Relaxed structures from a DFT study of the Σ17 (530)[001] symmetric tilt grain boundary in fcc Cu

They can include metastable forms and reference structures, such as a clean host or a free molecule. Learned potentials proposed many of the starting structures, and made any amorphous part.

One form of the boundary (Cu78), relaxed in r2SCAN:
78
Lattice="3.5757 0 0 0 10.4247 0 0 0 24.4952" pbc="T T T"
Cu 1.788 2.302 0.007
Cu 0 8.729 0.306
Cu 1.788 4.738 0.636
Cu 0 0.79 0.837
Cu 1.788 7.209 1.25
Cu 0 3.188 1.612
Cu 1.788 9.651 1.774
Cu 0 5.702 2.093
Cu 1.788 1.696 2.522
Cu 0 8.111 2.824
Cu 1.788 4.099 3.065
Cu 0 0.186 3.156
Cu 1.788 6.646 3.819
Cu 1.788 9.123 4.231
Cu 0 2.49 4.286
Cu 0 5.09 4.368
Cu 0 10.302 5.417
Cu 0 7.702 5.499
Cu 1.788 3.911 5.555
Cu 1.788 1.433 5.967
Cu 0 5.398 6.629
Cu 1.788 9.312 6.72
Cu 0 2.899 6.961
Cu 1.788 6.909 7.263
Cu 0 0.49 7.692
Cu 1.788 4.439 8.012
Cu 0 8.4 8.173
Cu 1.788 1.996 8.536
Cu 0 6.003 8.948
Cu 1.788 9.951 9.15
Cu 0 3.517 9.479
Cu 1.788 7.514 9.779
Cu 0 1.076 10.101
Cu 1.788 5.066 10.44
Cu 0 9.03 10.657
Cu 1.788 2.606 11.017
Cu 0 6.607 11.376
Cu 1.788 0.147 11.593
Cu 0 4.136 11.932
Cu 1.788 8.123 12.254
Cu 0 1.696 12.554
Cu 1.788 5.686 12.883
Cu 0 9.635 13.085
Cu 1.788 3.216 13.497
Cu 0 7.237 13.86
Cu 1.788 0.774 14.022
Cu 0 4.722 14.341
Cu 1.788 8.728 14.77
Cu 0 2.314 15.072
Cu 1.788 6.325 15.313
Cu 0 10.239 15.404
Cu 1.788 3.779 16.067
Cu 1.788 1.301 16.479
Cu 0 7.935 16.534
Cu 0 5.335 16.616
Cu 0 0.122 17.665
Cu 0 2.722 17.747
Cu 1.788 6.514 17.802
Cu 1.788 8.991 18.214
Cu 0 5.027 18.877
Cu 1.788 1.113 18.968
Cu 0 7.526 19.209
Cu 1.788 3.516 19.511
Cu 0 9.935 19.94
Cu 1.788 5.986 20.259
Cu 0 2.025 20.421
Cu 1.788 8.429 20.783
Cu 0 4.422 21.196
Cu 1.788 0.474 21.397
Cu 0 6.908 21.727
Cu 1.788 2.911 22.026
Cu 0 9.349 22.349
Cu 1.788 5.359 22.688
Cu 0 1.395 22.905
Cu 1.788 7.819 23.264
Cu 0 3.817 23.623
Cu 1.788 10.278 23.84
Cu 0 6.288 24.179

One form of the boundary (Cu80), relaxed in r2SCAN:
80
Lattice="3.5757 0 0 0 10.4247 0 0 0 25.0608" pbc="T T T"
Cu 1.788 9.781 0.208
Cu 0 5.83 0.535
Cu 1.788 1.89 0.608
Cu 0 8.228 1.289
Cu 1.788 4.285 1.431
Cu 0 0.302 1.563
Cu 0 2.797 2.329
Cu 1.788 6.751 2.257
Cu 1.788 9.175 2.736
Cu 1.788 1.272 2.878
Cu 0 5.212 2.865
Cu 1.788 3.697 4.005
Cu 0 7.651 4.005
Cu 0 10.343 4.005
Cu 1.788 1.272 5.131
Cu 0 5.212 5.144
Cu 1.788 9.175 5.273
Cu 0 2.797 5.68
Cu 1.788 6.751 5.753
Cu 0 0.302 6.447
Cu 1.788 4.285 6.579
Cu 0 8.228 6.721
Cu 1.788 1.89 7.402
Cu 0 5.83 7.475
Cu 1.788 9.781 7.801
Cu 0 3.402 8.185
Cu 1.788 7.334 8.295
Cu 0 0.936 8.849
Cu 1.788 4.91 9.041
Cu 0 8.862 9.241
Cu 1.788 2.486 9.79
Cu 0 6.424 9.906
Cu 1.788 0 10.27
Cu 0 4.001 10.634
Cu 1.788 7.939 10.75
Cu 0 1.563 11.299
Cu 1.788 5.515 11.499
Cu 0 9.489 11.691
Cu 1.788 3.09 12.245
Cu 0 7.022 12.355
Cu 1.788 0.644 12.739
Cu 0 4.595 13.065
Cu 1.788 8.534 13.138
Cu 0 2.197 13.819
Cu 1.788 6.14 13.961
Cu 0 10.122 14.093
Cu 1.788 3.674 14.787
Cu 0 7.628 14.86
Cu 1.788 1.249 15.267
Cu 0 5.212 15.396
Cu 1.788 9.153 15.409
Cu 0 0.082 16.535
Cu 0 2.773 16.535
Cu 1.788 6.728 16.535
Cu 0 5.212 17.675
Cu 1.788 9.153 17.662
Cu 1.788 1.249 17.804
Cu 0 7.628 18.211
Cu 1.788 3.674 18.283
Cu 0 10.122 18.977
Cu 1.788 6.14 19.109
Cu 0 2.197 19.251
Cu 1.788 8.534 19.932
Cu 0 4.595 20.005
Cu 1.788 0.644 20.332
Cu 0 7.022 20.715
Cu 1.788 3.09 20.825
Cu 0 9.489 21.379
Cu 1.788 5.515 21.571
Cu 0 1.563 21.771
Cu 1.788 7.939 22.32
Cu 0 4.001 22.437
Cu 1.788 0 22.8
Cu 0 6.424 23.164
Cu 1.788 2.486 23.28
Cu 0 8.862 23.829
Cu 1.788 4.91 24.029
Cu 0 0.936 24.221
Cu 1.788 7.334 24.776
Cu 0 3.402 24.885

One form of the boundary (Cu158), relaxed in r2SCAN:
158
Lattice="7.1513 0 0 0 10.4247 0 0 0 24.7942" pbc="T T T"
Cu 3.598 4.116 0.399
Cu 7.129 4.116 0.399
Cu 1.788 0.144 0.675
Cu 5.363 0.123 0.692
Cu 0.018 6.606 0.844
Cu 3.558 6.606 0.844
Cu 5.363 2.578 1.329
Cu 1.788 2.563 1.369
Cu 0.012 9.04 1.568
Cu 3.564 9.04 1.568
Cu 1.788 5.036 1.813
Cu 5.363 5.061 1.869
Cu 3.586 1.049 2.233
Cu 7.141 1.049 2.233
Cu 5.363 7.535 2.333
Cu 1.788 7.524 2.424
Cu 3.577 3.489 2.857
Cu 7.15 3.489 2.857
Cu 1.788 9.962 3.136
Cu 5.363 9.921 3.159
Cu 0.045 5.984 3.275
Cu 3.531 5.984 3.275
Cu 1.788 1.959 3.842
Cu 5.363 1.982 3.812
Cu 0.029 8.423 4.047
Cu 3.546 8.423 4.047
Cu 1.788 4.416 4.293
Cu 5.363 4.416 4.309
Cu 5.363 6.893 4.624
Cu 3.603 0.469 4.656
Cu 7.124 0.469 4.656
Cu 1.788 6.93 4.92
Cu 0.014 2.892 5.394
Cu 3.561 2.892 5.394
Cu 5.363 9.159 5.615
Cu 1.788 9.371 5.589
Cu 0.033 5.418 5.657
Cu 3.543 5.418 5.657
Cu 5.363 1.452 6.371
Cu 1.788 1.413 6.459
Cu 1.788 3.938 6.807
Cu 5.363 3.931 6.79
Cu 0.296 7.737 6.836
Cu 3.28 7.737 6.836
Cu 5.363 6.515 6.87
Cu 3.64 10.272 6.932
Cu 7.087 10.272 6.932
Cu 3.581 5.19 8.006
Cu 7.146 5.19 8.006
Cu 3.594 2.523 8.073
Cu 7.133 2.523 8.073
Cu 5.363 8.923 8.12
Cu 1.788 9.241 8.18
Cu 1.788 6.695 8.688
Cu 5.363 6.6 9.125
Cu 3.627 0.188 9.198
Cu 7.1 0.188 9.198
Cu 1.788 4.117 9.294
Cu 5.363 4.094 9.305
Cu 0.037 8.15 9.662
Cu 3.539 8.15 9.662
Cu 1.788 1.683 9.779
Cu 5.363 1.714 9.858
Cu 0.076 5.693 10.377
Cu 3.5 5.693 10.377
Cu 5.363 9.634 10.623
Cu 1.788 9.698 10.64
Cu 0.012 3.184 10.751
Cu 3.564 3.184 10.751
Cu 1.788 7.248 11.253
Cu 5.363 7.254 11.379
Cu 3.589 0.788 11.531
Cu 7.138 0.788 11.531
Cu 5.363 4.761 11.742
Cu 1.788 4.723 11.813
Cu 0.014 8.767 12.174
Cu 3.562 8.767 12.174
Cu 1.788 2.281 12.319
Cu 5.363 2.304 12.353
Cu 0.023 6.309 12.796
Cu 3.553 6.309 12.796
Cu 1.788 10.302 13.089
Cu 5.363 10.281 13.072
Cu 3.593 3.818 13.242
Cu 7.134 3.818 13.242
Cu 1.788 7.847 13.727
Cu 5.363 7.862 13.766
Cu 3.588 1.385 13.965
Cu 7.139 1.385 13.965
Cu 5.363 5.389 14.21
Cu 1.788 5.364 14.266
Cu 0.011 9.375 14.63
Cu 3.565 9.375 14.63
Cu 1.788 2.89 14.73
Cu 5.363 2.9 14.821
Cu 0.001 6.935 15.254
Cu 3.574 6.935 15.254
Cu 5.363 0.462 15.533
Cu 1.788 0.503 15.556
Cu 3.621 4.441 15.673
Cu 7.106 4.441 15.673
Cu 1.788 8.443 16.209
Cu 5.363 8.465 16.24
Cu 3.605 2.002 16.444
Cu 7.122 2.002 16.444
Cu 1.788 6.009 16.706
Cu 5.363 6.009 16.691
Cu 1.788 3.531 17.021
Cu 0.027 9.955 17.053
Cu 3.549 9.955 17.053
Cu 5.363 3.495 17.317
Cu 3.59 7.533 17.791
Cu 7.137 7.533 17.791
Cu 5.363 1.054 17.986
Cu 1.788 1.266 18.012
Cu 3.608 5.007 18.054
Cu 7.119 5.007 18.054
Cu 1.788 8.973 18.768
Cu 5.363 9.011 18.856
Cu 3.871 2.688 19.233
Cu 6.856 2.688 19.233
Cu 1.788 6.493 19.187
Cu 5.363 6.487 19.204
Cu 0.064 0.153 19.329
Cu 3.512 0.153 19.329
Cu 1.788 3.91 19.267
Cu 0.005 5.234 20.403
Cu 3.571 5.234 20.403
Cu 1.788 1.501 20.518
Cu 0.018 7.901 20.47
Cu 3.557 7.901 20.47
Cu 5.363 1.184 20.578
Cu 5.363 3.73 21.085
Cu 1.788 3.824 21.523
Cu 0.051 10.237 21.595
Cu 3.525 10.237 21.595
Cu 1.788 6.331 21.702
Cu 5.363 6.307 21.691
Cu 3.613 2.275 22.059
Cu 7.114 2.275 22.059
Cu 5.363 8.742 22.176
Cu 1.788 8.711 22.255
Cu 3.651 4.732 22.774
Cu 7.076 4.732 22.774
Cu 5.363 0.726 23.037
Cu 1.788 0.791 23.02
Cu 3.588 7.241 23.148
Cu 7.139 7.241 23.148
Cu 5.363 3.177 23.65
Cu 1.788 3.17 23.776
Cu 0.013 9.636 23.928
Cu 3.563 9.636 23.928
Cu 1.788 5.664 24.139
Cu 5.363 5.702 24.21
Cu 3.589 1.658 24.571
Cu 7.138 1.658 24.571
Cu 5.363 8.144 24.716
Cu 1.788 8.12 24.75

One form of the boundary (Cu78), relaxed in r2SCAN:
78
Lattice="3.5757 0 0 0 10.4247 0 0 0 24.4667" pbc="T T T"
Cu 1.788 3.928 0.165
Cu 0 7.785 0.23
Cu 0 10.305 0.639
Cu 0 2.415 1.013
Cu 1.788 6.288 1.062
Cu 1.788 8.712 1.709
Cu 0 4.814 1.848
Cu 1.788 0.847 1.981
Cu 1.788 3.332 2.634
Cu 0 7.164 2.726
Cu 0 9.659 3.055
Cu 0 1.822 3.376
Cu 1.788 5.684 3.617
Cu 1.788 8.06 4.216
Cu 1.788 0.198 4.338
Cu 0 4.2 4.284
Cu 1.788 2.77 5.128
Cu 0 6.461 5.468
Cu 0 9.105 5.522
Cu 0 1.213 5.604
Cu 0 3.64 6.661
Cu 1.788 7.807 6.78
Cu 1.788 10.39 6.754
Cu 1.788 5.299 7.221
Cu 0 1.374 7.843
Cu 0 9.285 8.011
Cu 0 6.783 8.227
Cu 1.788 2.93 8.318
Cu 0 4.417 9.057
Cu 1.788 0.432 9.152
Cu 1.788 8.314 9.344
Cu 1.788 5.891 9.87
Cu 0 2.045 10.081
Cu 0 9.903 10.457
Cu 1.788 3.545 10.8
Cu 0 7.395 10.799
Cu 1.788 1.083 11.516
Cu 0 5.014 11.579
Cu 1.788 8.955 11.805
Cu 1.788 6.497 12.398
Cu 0 2.64 12.464
Cu 0 0.12 12.873
Cu 0 8.01 13.246
Cu 1.788 4.137 13.295
Cu 1.788 1.713 13.943
Cu 0 5.611 14.081
Cu 1.788 9.578 14.214
Cu 1.788 7.092 14.868
Cu 0 3.261 14.959
Cu 0 0.765 15.289
Cu 0 8.603 15.609
Cu 1.788 4.741 15.85
Cu 1.788 2.364 16.45
Cu 0 6.225 16.517
Cu 1.788 10.227 16.571
Cu 1.788 7.655 17.361
Cu 0 3.964 17.701
Cu 0 1.319 17.756
Cu 0 9.212 17.837
Cu 0 6.784 18.894
Cu 1.788 0.035 18.988
Cu 1.788 2.617 19.013
Cu 1.788 5.126 19.455
Cu 0 9.051 20.076
Cu 0 1.14 20.245
Cu 0 3.642 20.46
Cu 1.788 7.495 20.551
Cu 0 6.008 21.29
Cu 1.788 9.993 21.385
Cu 1.788 2.111 21.577
Cu 1.788 4.534 22.103
Cu 0 8.38 22.314
Cu 0 0.521 22.69
Cu 0 3.03 23.032
Cu 1.788 6.88 23.034
Cu 1.788 9.341 23.75
Cu 0 5.411 23.812
Cu 1.788 1.47 24.038

The cleaved cell (Cu78), relaxed in r2SCAN:
78
Lattice="3.5757 0 0 0 10.4247 0 0 0 37.4952" pbc="T T F"
Cu 0.003 10.292 6.959
Cu 1.791 3.854 7.244
Cu 0.003 7.835 7.502
Cu 1.791 1.392 7.746
Cu 0.003 5.377 8.041
Cu 1.791 9.347 8.307
Cu 0.003 2.91 8.601
Cu 1.791 6.888 8.903
Cu 0.003 0.488 9.282
Cu 1.791 4.467 9.575
Cu 0.003 8.435 9.874
Cu 1.791 2.015 10.196
Cu 0.003 5.994 10.494
Cu 1.791 9.968 10.782
Cu 0.003 3.532 11.092
Cu 1.791 7.508 11.403
Cu 0.003 1.079 11.717
Cu 1.791 5.065 12.013
Cu 0.003 9.035 12.301
Cu 1.791 2.613 12.645
Cu 0.003 6.599 12.964
Cu 1.791 0.151 13.224
Cu 0.003 4.137 13.542
Cu 1.791 8.119 13.872
Cu 0.003 1.697 14.173
Cu 1.791 5.677 14.468
Cu 0.003 9.63 14.714
Cu 1.791 3.213 15.116
Cu 0.003 7.228 15.455
Cu 1.791 0.772 15.642
Cu 0.003 4.718 15.944
Cu 1.791 8.723 16.382
Cu 0.003 2.312 16.689
Cu 1.791 6.317 16.9
Cu 0.003 10.238 17.024
Cu 1.791 3.781 17.685
Cu 1.791 1.303 18.101
Cu 0.003 7.935 18.14
Cu 0.003 5.342 18.214
Cu 0.003 0.129 19.282
Cu 0.003 2.723 19.355
Cu 1.791 6.515 19.394
Cu 1.791 8.993 19.81
Cu 0.003 5.025 20.471
Cu 1.791 1.105 20.595
Cu 0.003 7.525 20.806
Cu 1.791 3.511 21.113
Cu 0.003 9.93 21.551
Cu 1.791 5.984 21.853
Cu 0.003 2.015 22.04
Cu 1.791 8.425 22.38
Cu 0.003 4.418 22.781
Cu 1.791 0.464 23.027
Cu 0.003 6.909 23.323
Cu 1.791 2.906 23.623
Cu 0.003 9.349 23.954
Cu 1.791 5.363 24.271
Cu 0.003 1.386 24.531
Cu 1.791 7.825 24.85
Cu 0.003 3.823 25.194
Cu 1.791 10.277 25.482
Cu 0.003 6.291 25.778
Cu 1.791 2.296 26.092
Cu 0.003 8.745 26.404
Cu 1.791 4.756 26.713
Cu 0.003 0.781 27.001
Cu 1.791 7.227 27.3
Cu 0.003 3.223 27.621
Cu 1.791 9.68 27.921
Cu 0.003 5.701 28.213
Cu 1.791 1.676 28.593
Cu 0.003 8.123 28.894
Cu 1.791 4.135 29.188
Cu 0.003 0.165 29.454
Cu 1.791 6.605 29.749
Cu 0.003 2.622 29.993
Cu 1.791 9.067 30.251
Cu 0.003 5.079 30.536

The cleaved cell (Cu78), relaxed in r2SCAN:
78
Lattice="3.5757 0 0 0 10.4247 0 0 0 37.4952" pbc="T T F"
Cu 1.791 3.337 6.542
Cu 0.003 4.79 7.374
Cu 1.791 8.776 7.665
Cu 0.003 2.338 7.894
Cu 1.791 6.323 8.183
Cu 0.003 10.307 8.464
Cu 1.791 3.884 8.85
Cu 0.003 7.839 9.03
Cu 1.791 1.399 9.331
Cu 0.003 5.436 9.751
Cu 1.791 9.394 9.995
Cu 0.003 2.944 10.342
Cu 1.791 6.949 10.642
Cu 0.003 0.502 10.907
Cu 1.791 4.488 11.265
Cu 0.003 8.462 11.524
Cu 1.791 2.025 11.846
Cu 0.003 6.022 12.193
Cu 1.791 9.995 12.429
Cu 0.003 3.561 12.784
Cu 1.791 7.546 13.099
Cu 0.003 1.103 13.367
Cu 1.791 5.095 13.712
Cu 0.003 9.067 13.969
Cu 1.791 2.637 14.312
Cu 0.003 6.631 14.653
Cu 1.791 0.177 14.875
Cu 0.003 4.163 15.226
Cu 1.791 8.149 15.557
Cu 0.003 1.72 15.832
Cu 1.791 5.709 16.158
Cu 0.003 9.662 16.379
Cu 1.791 3.243 16.789
Cu 0.003 7.262 17.146
Cu 1.791 0.802 17.302
Cu 0.003 4.75 17.631
Cu 1.791 8.757 18.071
Cu 0.003 2.341 18.358
Cu 1.791 6.35 18.594
Cu 0.003 10.271 18.692
Cu 1.791 3.806 19.359
Cu 1.791 1.324 19.763
Cu 0.003 7.963 19.821
Cu 0.003 5.367 19.901
Cu 0.003 0.141 20.95
Cu 0.003 2.745 21.029
Cu 1.791 6.534 21.094
Cu 1.791 9.01 21.518
Cu 0.003 5.045 22.159
Cu 1.791 1.129 22.254
Cu 0.003 7.541 22.5
Cu 1.791 3.536 22.792
Cu 0.003 9.955 23.22
Cu 1.791 6.002 23.551
Cu 0.003 2.047 23.698
Cu 1.791 8.448 24.069
Cu 0.003 4.447 24.473
Cu 1.791 0.497 24.679
Cu 0.003 6.927 25.021
Cu 1.791 2.937 25.294
Cu 0.003 9.377 25.622
Cu 1.791 5.381 25.989
Cu 0.003 1.422 26.188
Cu 1.791 7.844 26.543
Cu 0.003 3.86 26.893
Cu 1.791 10.312 27.127
Cu 0.003 6.309 27.478
Cu 1.791 2.355 27.745
Cu 0.003 8.776 28.047
Cu 1.791 4.755 28.483
Cu 0.003 0.824 28.629
Cu 1.791 7.222 29.029
Cu 0.003 3.246 29.341
Cu 1.791 9.672 29.604
Cu 0.003 5.722 29.859
Cu 1.791 1.703 30.127
Cu 0.003 8.175 30.422
Cu 0.003 0.199 30.953
